Relaxed structures from a DFT study of a neutral C atom on Si's site in clean Si(001)-2×1, with its top layer of As

They can include metastable forms and reference structures, such as a clean host or a free molecule. Learned potentials proposed many of the starting structures, and made any amorphous part.

A slab (As16CH32Si207), relaxed in r2SCAN+rVV10 with the first 64 atoms held:
256
Lattice="15.3748 0 0 0 15.3748 0 0 0 32.5" pbc="T T F"
H 1.133 1.922 6
H 2.711 1.922 6
H 4.977 1.922 6
H 6.554 1.922 6
H 8.82 1.922 6
H 10.398 1.922 6
H 12.664 1.922 6
H 14.242 1.922 6
H 1.133 5.766 6
H 2.711 5.766 6
H 4.977 5.766 6
H 6.554 5.766 6
H 8.82 5.766 6
H 10.398 5.766 6
H 12.664 5.766 6
H 14.242 5.766 6
H 1.133 9.609 6
H 2.711 9.609 6
H 4.977 9.609 6
H 6.554 9.609 6
H 8.82 9.609 6
H 10.398 9.609 6
H 12.664 9.609 6
H 14.242 9.609 6
H 1.133 13.453 6
H 2.711 13.453 6
H 4.977 13.453 6
H 6.554 13.453 6
H 8.82 13.453 6
H 10.398 13.453 6
H 12.664 13.453 6
H 14.242 13.453 6
Si 0 1.922 6.968
Si 3.844 1.922 6.968
Si 7.687 1.922 6.968
Si 11.531 1.922 6.968
Si 0 5.766 6.968
Si 3.844 5.766 6.968
Si 7.687 5.766 6.968
Si 11.531 5.766 6.968
Si 0 9.609 6.968
Si 3.844 9.609 6.968
Si 7.687 9.609 6.968
Si 11.531 9.609 6.968
Si 0 13.453 6.968
Si 3.844 13.453 6.968
Si 7.687 13.453 6.968
Si 11.531 13.453 6.968
Si 0 0 8.327
Si 3.844 0 8.327
Si 7.687 0 8.327
Si 11.531 0 8.327
Si 0 3.844 8.327
Si 3.844 3.844 8.327
Si 7.687 3.844 8.327
Si 11.531 3.844 8.327
Si 0 7.687 8.327
Si 3.844 7.687 8.327
Si 7.687 7.687 8.327
Si 11.531 7.687 8.327
Si 0 11.531 8.327
Si 3.844 11.531 8.327
Si 7.687 11.531 8.327
Si 11.531 11.531 8.327
Si 1.921 0 9.68
Si 5.766 0 9.69
Si 9.61 0 9.68
Si 13.453 0 9.698
Si 1.922 3.845 9.678
Si 5.766 3.844 9.687
Si 9.609 3.845 9.678
Si 13.453 3.845 9.689
Si 1.922 7.687 9.678
Si 5.766 7.687 9.688
Si 9.609 7.687 9.678
Si 13.453 7.687 9.69
Si 1.922 11.53 9.678
Si 5.766 11.531 9.687
Si 9.609 11.53 9.678
Si 13.453 11.53 9.689
Si 1.92 1.924 11.032
Si 9.611 1.924 11.032
Si 1.922 5.766 11.033
Si 5.766 5.766 11.049
Si 9.609 5.766 11.033
Si 1.922 9.609 11.033
Si 5.766 9.609 11.049
Si 9.61 9.609 11.033
Si 1.92 13.451 11.032
Si 9.611 13.451 11.032
Si 5.766 1.924 11.05
Si 13.453 1.929 11.059
Si 13.453 5.766 11.053
Si 13.453 9.609 11.053
Si 13.453 13.445 11.059
Si 5.766 13.451 11.05
Si 0.014 1.931 12.408
Si 3.832 1.925 12.398
Si 7.699 1.925 12.398
Si 11.517 1.931 12.408
Si 0.012 5.767 12.402
Si 3.834 5.767 12.398
Si 7.697 5.767 12.398
Si 11.519 5.767 12.402
Si 0.012 9.608 12.402
Si 3.834 9.608 12.398
Si 7.697 9.608 12.398
Si 11.519 9.608 12.402
Si 0.014 13.444 12.408
Si 11.517 13.443 12.408
Si 3.832 13.45 12.398
Si 7.699 13.45 12.398
Si 0.014 0 13.752
Si 3.826 0 13.75
Si 7.705 0 13.75
Si 11.517 0 13.752
Si 3.827 3.847 13.758
Si 7.704 3.847 13.758
Si 0.026 3.856 13.774
Si 11.505 3.856 13.774
Si 0.018 7.687 13.761
Si 3.83 7.687 13.757
Si 7.701 7.687 13.757
Si 11.513 7.687 13.761
Si 0.026 11.519 13.774
Si 3.827 11.528 13.758
Si 7.704 11.528 13.758
Si 11.505 11.519 13.774
Si 1.919 0 15.138
Si 5.765 0 15.07
Si 9.612 0 15.138
Si 13.453 0 15.079
Si 5.766 3.845 15.077
Si 13.453 3.848 15.086
Si 5.765 7.687 15.084
Si 13.453 7.687 15.082
Si 5.766 11.53 15.077
Si 13.453 11.527 15.086
Si 1.938 3.865 15.172
Si 9.593 3.865 15.172
Si 1.926 7.687 15.151
Si 9.605 7.687 15.151
Si 1.938 11.51 15.172
Si 9.593 11.51 15.172
Si 5.766 1.92 16.414
Si 13.453 1.922 16.425
Si 5.766 5.763 16.425
Si 13.453 5.77 16.43
Si 5.766 9.612 16.425
Si 13.453 9.605 16.43
Si 5.765 13.455 16.414
Si 13.453 13.453 16.425
Si 1.918 1.921 16.51
Si 9.613 1.921 16.51
Si 1.918 13.454 16.51
Si 9.613 13.454 16.51
Si 1.951 5.796 16.557
Si 9.58 5.796 16.557
Si 1.951 9.579 16.557
Si 9.58 9.579 16.557
Si 3.888 1.919 17.81
Si 7.643 1.919 17.81
Si 11.58 1.92 17.827
Si 15.326 1.921 17.827
Si 11.574 5.769 17.83
Si 15.332 5.769 17.83
Si 11.574 9.606 17.83
Si 15.332 9.606 17.83
Si 3.888 13.456 17.81
Si 7.643 13.456 17.81
Si 11.58 13.454 17.827
Si 15.326 13.454 17.827
Si 3.94 5.811 17.883
Si 7.591 5.811 17.883
Si 3.94 9.563 17.883
Si 7.591 9.563 17.883
Si 3.907 0 19.166
Si 7.624 0 19.166
Si 11.602 0 19.189
Si 15.304 0 19.188
Si 3.91 3.842 19.158
Si 7.621 3.842 19.159
Si 11.598 3.843 19.183
Si 15.308 3.843 19.183
Si 11.56 7.687 19.183
Si 15.346 7.687 19.183
Si 3.91 11.533 19.158
Si 7.621 11.533 19.159
Si 11.598 11.532 19.183
Si 15.308 11.532 19.183
Si 4.163 7.688 19.35
Si 7.368 7.687 19.349
Si 1.924 0 20.396
Si 9.606 0 20.396
Si 1.928 3.846 20.393
Si 9.604 3.846 20.393
Si 2.011 7.687 20.378
Si 9.519 7.687 20.377
Si 1.928 11.529 20.393
Si 9.604 11.529 20.393
Si 5.766 0 20.638
Si 5.766 3.924 20.622
C 5.766 7.687 20.587
Si 5.765 11.451 20.622
Si 13.453 0 20.689
Si 13.453 3.845 20.675
Si 13.453 7.687 20.676
Si 13.453 11.53 20.675
Si 1.927 1.923 21.695
Si 9.604 1.923 21.695
Si 1.91 5.777 21.679
Si 9.621 5.777 21.679
Si 1.91 9.598 21.679
Si 9.621 9.597 21.678
Si 1.927 13.451 21.695
Si 9.603 13.451 21.695
Si 5.766 6.05 21.787
Si 5.766 9.324 21.787
Si 5.766 1.961 22.031
Si 5.766 13.414 22.031
Si 13.453 1.93 22.095
Si 13.453 5.765 22.089
Si 13.453 9.61 22.089
Si 13.453 13.445 22.095
Si 3.725 5.841 23.102
Si 7.807 5.84 23.102
Si 3.725 9.534 23.102
Si 7.807 9.535 23.101
Si 0.197 1.931 23.238
Si 3.69 1.926 23.199
Si 7.841 1.927 23.199
Si 11.334 1.93 23.238
Si 0.19 5.776 23.23
Si 11.341 5.777 23.229
Si 0.19 9.599 23.23
Si 11.341 9.598 23.229
Si 0.197 13.444 23.238
Si 3.69 13.449 23.199
Si 7.841 13.448 23.199
Si 11.334 13.444 23.238
As 3.232 0 24.636
As 8.298 0 24.637
As 0.741 3.863 24.637
As 3.303 3.898 24.565
As 8.228 3.898 24.564
As 10.791 3.864 24.638
As 3.234 7.688 24.591
As 8.297 7.687 24.592
As 0.741 11.511 24.637
As 3.304 11.477 24.565
As 8.228 11.477 24.564
As 10.79 11.511 24.638
As 0.681 0 24.656
As 10.849 0 24.656
As 0.681 7.687 24.653
As 10.851 7.687 24.653

A slab (As16CH32Si207), relaxed in r2SCAN+rVV10 with the first 64 atoms held:
256
Lattice="15.3748 0 0 0 15.3748 0 0 0 32.5" pbc="T T F"
H 1.133 1.922 6
H 2.711 1.922 6
H 4.977 1.922 6
H 6.554 1.922 6
H 8.82 1.922 6
H 10.398 1.922 6
H 12.664 1.922 6
H 14.242 1.922 6
H 1.133 5.766 6
H 2.711 5.766 6
H 4.977 5.766 6
H 6.554 5.766 6
H 8.82 5.766 6
H 10.398 5.766 6
H 12.664 5.766 6
H 14.242 5.766 6
H 1.133 9.609 6
H 2.711 9.609 6
H 4.977 9.609 6
H 6.554 9.609 6
H 8.82 9.609 6
H 10.398 9.609 6
H 12.664 9.609 6
H 14.242 9.609 6
H 1.133 13.453 6
H 2.711 13.453 6
H 4.977 13.453 6
H 6.554 13.453 6
H 8.82 13.453 6
H 10.398 13.453 6
H 12.664 13.453 6
H 14.242 13.453 6
Si 0 1.922 6.968
Si 3.844 1.922 6.968
Si 7.687 1.922 6.968
Si 11.531 1.922 6.968
Si 0 5.766 6.968
Si 3.844 5.766 6.968
Si 7.687 5.766 6.968
Si 11.531 5.766 6.968
Si 0 9.609 6.968
Si 3.844 9.609 6.968
Si 7.687 9.609 6.968
Si 11.531 9.609 6.968
Si 0 13.453 6.968
Si 3.844 13.453 6.968
Si 7.687 13.453 6.968
Si 11.531 13.453 6.968
Si 0 0 8.327
Si 3.844 0 8.327
Si 7.687 0 8.327
Si 11.531 0 8.327
Si 0 3.844 8.327
Si 3.844 3.844 8.327
Si 7.687 3.844 8.327
Si 11.531 3.844 8.327
Si 0 7.687 8.327
Si 3.844 7.687 8.327
Si 7.687 7.687 8.327
Si 11.531 7.687 8.327
Si 0 11.531 8.327
Si 3.844 11.531 8.327
Si 7.687 11.531 8.327
Si 11.531 11.531 8.327
Si 1.922 0 9.691
Si 5.765 0 9.688
Si 9.609 0 9.681
Si 13.454 0 9.688
Si 1.922 3.844 9.681
Si 5.765 3.844 9.687
Si 9.609 3.844 9.678
Si 13.453 3.844 9.687
Si 1.922 7.687 9.682
Si 5.765 7.687 9.687
Si 9.609 7.687 9.678
Si 13.453 7.687 9.687
Si 1.922 11.53 9.681
Si 5.765 11.531 9.687
Si 9.609 11.531 9.678
Si 13.453 11.531 9.687
Si 1.922 1.929 11.046
Si 5.764 1.923 11.048
Si 9.609 1.924 11.034
Si 13.454 1.923 11.048
Si 1.922 5.766 11.038
Si 5.766 5.766 11.048
Si 9.609 5.766 11.031
Si 13.453 5.766 11.048
Si 1.922 9.609 11.038
Si 5.766 9.609 11.048
Si 9.609 9.609 11.031
Si 13.453 9.609 11.048
Si 1.922 13.445 11.046
Si 5.764 13.452 11.048
Si 9.609 13.451 11.034
Si 13.454 13.452 11.048
Si 0.003 1.931 12.41
Si 3.841 1.931 12.41
Si 7.694 1.924 12.397
Si 11.524 1.924 12.397
Si 0.006 5.767 12.401
Si 3.838 5.767 12.401
Si 7.697 5.766 12.397
Si 11.522 5.766 12.397
Si 0.006 9.608 12.401
Si 3.838 9.608 12.401
Si 7.697 9.608 12.397
Si 11.522 9.608 12.397
Si 0.003 13.444 12.41
Si 3.841 13.444 12.41
Si 7.694 13.451 12.397
Si 11.524 13.451 12.397
Si 0.013 0 13.756
Si 3.831 0 13.755
Si 7.7 0 13.752
Si 11.518 0 13.752
Si 7.7 3.846 13.755
Si 11.519 3.846 13.756
Si 0 3.857 13.775
Si 3.844 3.857 13.775
Si 0.009 7.687 13.76
Si 3.834 7.687 13.76
Si 7.704 7.687 13.755
Si 11.515 7.687 13.755
Si 0 11.518 13.775
Si 3.844 11.518 13.775
Si 7.7 11.529 13.755
Si 11.519 11.529 13.756
Si 1.922 0 15.14
Si 5.766 0 15.081
Si 9.609 0 15.136
Si 13.452 0 15.081
Si 1.922 3.849 15.144
Si 9.609 3.84 15.135
Si 5.786 3.868 15.114
Si 13.434 3.868 15.114
Si 1.922 7.687 15.139
Si 5.772 7.687 15.089
Si 9.609 7.687 15.144
Si 13.446 7.687 15.089
Si 1.922 11.526 15.144
Si 5.786 11.507 15.114
Si 9.609 11.535 15.135
Si 13.433 11.507 15.114
Si 5.767 1.924 16.426
Si 13.451 1.924 16.426
Si 5.767 13.45 16.426
Si 13.451 13.45 16.426
Si 1.922 1.924 16.507
Si 9.609 1.92 16.504
Si 1.922 5.77 16.511
Si 5.8 5.8 16.474
Si 9.609 5.757 16.504
Si 13.419 5.8 16.474
Si 1.922 9.605 16.511
Si 5.8 9.575 16.474
Si 9.609 9.617 16.504
Si 13.418 9.575 16.474
Si 1.922 13.451 16.507
Si 9.609 13.455 16.505
Si 3.888 1.924 17.822
Si 7.645 1.922 17.82
Si 11.574 1.922 17.82
Si 15.331 1.924 17.821
Si 3.89 5.771 17.825
Si 15.328 5.772 17.825
Si 3.89 9.603 17.825
Si 15.328 9.603 17.825
Si 3.888 13.45 17.822
Si 7.645 13.453 17.82
Si 11.573 13.453 17.82
Si 15.331 13.45 17.821
Si 7.698 5.809 17.884
Si 11.52 5.809 17.884
Si 7.698 9.566 17.884
Si 11.52 9.566 17.884
Si 3.905 0 19.174
Si 7.624 0 19.173
Si 11.595 0 19.173
Si 15.314 0 19.174
Si 3.907 3.847 19.178
Si 7.63 3.846 19.17
Si 11.588 3.846 19.171
Si 15.311 3.847 19.178
Si 3.942 7.687 19.18
Si 15.277 7.687 19.18
Si 3.907 11.528 19.178
Si 7.63 11.529 19.17
Si 11.588 11.528 19.171
Si 15.311 11.528 19.178
Si 7.919 7.687 19.347
Si 11.299 7.687 19.347
Si 1.922 0 20.404
Si 9.609 0 20.392
Si 1.922 3.847 20.406
Si 9.609 3.947 20.393
Si 1.922 7.688 20.405
C 9.609 7.687 20.396
Si 9.609 11.428 20.393
Si 1.922 11.528 20.406
Si 5.856 7.687 20.64
Si 13.364 7.687 20.64
Si 5.763 0 20.653
Si 13.456 0 20.653
Si 5.769 3.852 20.653
Si 13.45 3.852 20.653
Si 5.769 11.523 20.653
Si 13.45 11.522 20.653
Si 9.609 6.048 21.499
Si 9.61 9.327 21.499
Si 1.922 1.923 21.705
Si 9.609 1.968 21.666
Si 1.922 5.768 21.71
Si 1.922 9.607 21.71
Si 9.609 13.407 21.666
Si 1.922 13.452 21.705
Si 5.76 1.926 22.055
Si 13.459 1.926 22.055
Si 5.762 5.782 22.052
Si 13.457 5.782 22.051
Si 5.762 9.593 22.051
Si 13.457 9.592 22.052
Si 5.76 13.449 22.055
Si 13.459 13.449 22.055
Si 7.898 5.841 23.104
Si 11.321 5.842 23.104
Si 7.898 9.534 23.104
Si 11.321 9.532 23.104
Si 0.175 1.925 23.228
Si 3.669 1.923 23.228
Si 7.865 1.933 23.185
Si 11.354 1.931 23.184
Si 0.172 5.771 23.23
Si 3.673 5.772 23.23
Si 0.172 9.604 23.23
Si 3.673 9.602 23.23
Si 7.865 13.442 23.185
Si 11.354 13.444 23.184
Si 0.175 13.45 23.228
Si 3.669 13.452 23.228
As 8.341 3.922 24.523
As 10.878 3.922 24.523
As 8.341 11.453 24.522
As 10.877 11.453 24.523
As 8.338 0 24.617
As 10.881 0 24.614
As 8.332 7.688 24.62
As 10.887 7.687 24.62
As 0.645 0 24.655
As 3.198 0 24.653
As 0.644 3.846 24.653
As 3.199 3.847 24.655
As 0.645 7.687 24.663
As 3.198 7.688 24.661
As 0.645 11.528 24.654
As 3.199 11.529 24.655

A slab (As16CH32Si207), relaxed in r2SCAN+rVV10 with the first 64 atoms held:
256
Lattice="15.3748 0 0 0 15.3748 0 0 0 32.5" pbc="T T F"
H 1.133 1.922 6
H 2.711 1.922 6
H 4.977 1.922 6
H 6.554 1.922 6
H 8.82 1.922 6
H 10.398 1.922 6
H 12.664 1.922 6
H 14.242 1.922 6
H 1.133 5.766 6
H 2.711 5.766 6
H 4.977 5.766 6
H 6.554 5.766 6
H 8.82 5.766 6
H 10.398 5.766 6
H 12.664 5.766 6
H 14.242 5.766 6
H 1.133 9.609 6
H 2.711 9.609 6
H 4.977 9.609 6
H 6.554 9.609 6
H 8.82 9.609 6
H 10.398 9.609 6
H 12.664 9.609 6
H 14.242 9.609 6
H 1.133 13.453 6
H 2.711 13.453 6
H 4.977 13.453 6
H 6.554 13.453 6
H 8.82 13.453 6
H 10.398 13.453 6
H 12.664 13.453 6
H 14.242 13.453 6
Si 0 1.922 6.968
Si 3.844 1.922 6.968
Si 7.687 1.922 6.968
Si 11.531 1.922 6.968
Si 0 5.766 6.968
Si 3.844 5.766 6.968
Si 7.687 5.766 6.968
Si 11.531 5.766 6.968
Si 0 9.609 6.968
Si 3.844 9.609 6.968
Si 7.687 9.609 6.968
Si 11.531 9.609 6.968
Si 0 13.453 6.968
Si 3.844 13.453 6.968
Si 7.687 13.453 6.968
Si 11.531 13.453 6.968
Si 0 0 8.327
Si 3.844 0 8.327
Si 7.687 0 8.327
Si 11.531 0 8.327
Si 0 3.844 8.327
Si 3.844 3.844 8.327
Si 7.687 3.844 8.327
Si 11.531 3.844 8.327
Si 0 7.687 8.327
Si 3.844 7.687 8.327
Si 7.687 7.687 8.327
Si 11.531 7.687 8.327
Si 0 11.531 8.327
Si 3.844 11.531 8.327
Si 7.687 11.531 8.327
Si 11.531 11.531 8.327
Si 1.926 0.009 9.685
Si 5.764 0.002 9.686
Si 9.61 0.002 9.678
Si 13.449 0.007 9.693
Si 1.923 3.845 9.68
Si 5.766 3.845 9.686
Si 9.609 3.845 9.677
Si 13.451 3.845 9.688
Si 1.923 7.686 9.68
Si 5.766 7.686 9.686
Si 9.609 7.686 9.677
Si 13.451 7.686 9.688
Si 1.926 11.523 9.685
Si 5.764 11.529 9.686
Si 9.61 11.529 9.678
Si 13.449 11.524 9.693
Si 1.934 1.935 11.049
Si 5.765 1.925 11.047
Si 9.609 1.925 11.031
Si 1.926 5.766 11.035
Si 5.768 5.766 11.047
Si 9.607 5.766 11.031
Si 1.934 9.596 11.049
Si 5.765 9.606 11.047
Si 9.609 9.606 11.031
Si 1.922 13.453 11.028
Si 5.765 13.453 11.043
Si 9.61 13.453 11.026
Si 13.452 13.453 11.044
Si 13.441 1.933 11.062
Si 13.448 5.766 11.05
Si 13.441 9.598 11.062
Si 0.008 1.928 12.397
Si 3.854 1.946 12.424
Si 7.696 1.922 12.391
Si 11.503 1.944 12.422
Si 0.009 5.766 12.392
Si 3.841 5.766 12.402
Si 7.697 5.766 12.398
Si 11.514 5.766 12.401
Si 0.008 9.603 12.397
Si 3.854 9.585 12.424
Si 7.696 9.609 12.391
Si 11.503 9.588 12.422
Si 0.009 13.453 12.391
Si 3.834 13.453 12.39
Si 7.698 13.453 12.388
Si 11.521 13.453 12.391
Si 0.013 0.001 13.746
Si 3.831 0.002 13.748
Si 7.703 -0.001 13.743
Si 11.514 0.001 13.748
Si 0.014 11.53 13.746
Si 3.831 11.529 13.748
Si 7.703 11.532 13.743
Si 11.514 11.53 13.748
Si 0.012 3.85 13.753
Si 7.701 3.84 13.751
Si 3.867 3.878 13.799
Si 11.483 3.875 13.795
Si 0.012 7.681 13.753
Si 3.866 7.653 13.799
Si 7.701 7.691 13.751
Si 11.482 7.656 13.795
Si 1.921 0.002 15.131
Si 5.768 0 15.068
Si 9.607 -0.001 15.132
Si 13.451 0.002 15.072
Si 1.926 3.849 15.135
Si 5.822 3.896 15.146
Si 13.445 3.851 15.078
Si 5.821 7.635 15.146
Si 1.926 7.682 15.135
Si 13.445 7.681 15.078
Si 1.922 11.529 15.131
Si 5.768 11.532 15.068
Si 9.607 11.532 15.132
Si 13.452 11.529 15.072
Si 9.555 3.887 15.198
Si 9.555 7.644 15.198
Si 5.772 1.925 16.405
Si 13.45 1.925 16.415
Si 13.401 5.766 16.424
Si 5.772 9.606 16.405
Si 13.45 9.607 16.415
Si 5.766 13.453 16.409
Si 13.452 13.453 16.412
Si 1.923 1.924 16.498
Si 9.604 1.924 16.495
Si 1.957 5.766 16.5
Si 1.923 9.607 16.499
Si 9.604 9.607 16.495
Si 1.92 13.453 16.496
Si 9.607 13.453 16.499
Si 6.042 5.765 16.615
Si 9.333 5.766 16.678
Si 3.894 1.928 17.804
Si 11.572 1.93 17.812
Si 15.329 1.924 17.81
Si 7.642 2.016 17.799
Si 3.973 5.765 17.803
C 7.65 5.766 17.8
Si 11.477 5.766 17.814
Si 15.323 5.766 17.805
Si 7.642 9.515 17.799
Si 3.894 9.603 17.804
Si 11.572 9.601 17.812
Si 15.329 9.607 17.81
Si 3.888 13.453 17.805
Si 7.64 13.453 17.806
Si 11.576 13.453 17.811
Si 15.329 13.453 17.809
Si 7.64 4.123 18.956
Si 7.64 7.408 18.956
Si 7.621 0.046 19.145
Si 7.622 11.485 19.145
Si 3.909 0.004 19.156
Si 11.597 0.004 19.163
Si 15.31 0.001 19.163
Si 15.309 3.848 19.163
Si 3.907 3.854 19.157
Si 11.596 3.853 19.169
Si 3.907 7.677 19.157
Si 11.596 7.678 19.17
Si 15.309 7.683 19.162
Si 3.909 11.527 19.156
Si 11.597 11.527 19.163
Si 15.31 11.53 19.164
Si 9.566 3.898 20.31
Si 9.565 7.633 20.31
Si 1.923 0.002 20.383
Si 9.601 0.008 20.37
Si 1.922 3.85 20.381
Si 1.921 7.681 20.381
Si 1.924 11.529 20.383
Si 9.602 11.523 20.371
Si 5.772 0.008 20.628
Si 13.455 0.002 20.649
Si 13.456 3.85 20.649
Si 5.817 3.907 20.554
Si 5.817 7.624 20.554
Si 13.457 7.681 20.649
Si 5.772 11.523 20.628
Si 13.455 11.53 20.649
Si 9.567 1.96 21.623
Si 9.567 9.571 21.623
Si 1.918 1.928 21.678
Si 1.92 5.766 21.689
Si 9.616 5.766 21.679
Si 1.918 9.603 21.678
Si 1.927 13.453 21.681
Si 9.599 13.453 21.664
Si 5.794 1.965 21.979
Si 5.764 5.766 22.032
Si 5.794 9.566 21.979
Si 5.774 13.453 22.029
Si 13.453 1.927 22.052
Si 13.458 5.766 22.065
Si 13.454 9.604 22.052
Si 13.46 13.453 22.056
Si 0.181 1.927 23.215
Si 3.694 1.95 23.164
Si 7.856 1.935 23.183
Si 11.326 1.951 23.156
Si 0.183 5.765 23.222
Si 3.674 5.766 23.201
Si 7.86 5.765 23.192
Si 11.354 5.766 23.21
Si 0.181 9.605 23.215
Si 3.694 9.581 23.164
Si 7.856 9.597 23.182
Si 11.327 9.579 23.156
Si 0.19 13.453 23.215
Si 3.685 13.453 23.191
Si 7.86 13.453 23.191
Si 11.346 13.453 23.186
As 0.684 0.005 24.633
As 3.24 0.017 24.601
As 8.321 0.011 24.607
As 10.869 0.024 24.584
As 0.664 3.843 24.643
As 3.218 3.843 24.624
As 8.322 3.846 24.621
As 10.874 3.841 24.625
As 0.664 7.688 24.644
As 3.218 7.688 24.623
As 8.322 7.685 24.622
As 10.874 7.69 24.624
As 0.685 11.526 24.632
As 3.241 11.514 24.602
As 8.321 11.52 24.606
As 10.869 11.507 24.584
